Relaxed crystal structures

Zr2Co3Sn (P-3m1), relaxed in r2SCAN:
{"group": "P-3m1", "cell": {"a": 4.459, "c": 5.515}, "sites": [["Sn", "1a", 0, 0, 0], ["Zr", "2d", "1/3", "2/3", 0.3154], ["Co", "1b", 0, 0, 0.5], ["Co", "2d", "1/3", "2/3", 0.8125]]}

Zr3Co4Sn (Im-3m), relaxed in r2SCAN:
{"group": "Im-3m", "cell": {"a": 6.358}, "sites": [["Sn", "2a", 0, 0, 0], ["Zr", "6b", 0, 0.5, 0.5], ["Co", "8c", 0.25, 0.25, 0.25]]}

ScZr3Co4 (Im-3m), relaxed in r2SCAN:
{"group": "Im-3m", "cell": {"a": 6.388}, "sites": [["Sc", "2a", 0, 0, 0], ["Zr", "6b", 0, 0.5, 0.5], ["Co", "8c", 0.25, 0.25, 0.25]]}

Zr3TiCo4 (Im-3m), relaxed in r2SCAN:
{"group": "Im-3m", "cell": {"a": 6.316}, "sites": [["Ti", "2a", 0, 0, 0], ["Zr", "6b", 0, 0.5, 0.5], ["Co", "8c", 0.25, 0.25, 0.25]]}

Zr2Co3Al (P-3m1), relaxed in r2SCAN:
{"group": "P-3m1", "cell": {"a": 4.369, "c": 5.372}, "sites": [["Al", "1a", 0, 0, 0], ["Zr", "2d", "1/3", "2/3", 0.3125], ["Co", "1b", 0, 0, 0.5], ["Co", "2d", "1/3", "2/3", 0.8267]]}

Zr3FeCo4 (Im-3m), relaxed in r2SCAN:
{"group": "Im-3m", "cell": {"a": 6.249}, "sites": [["Fe", "2a", 0, 0, 0], ["Zr", "6b", 0, 0.5, 0.5], ["Co", "8c", 0.25, 0.25, 0.25]]}
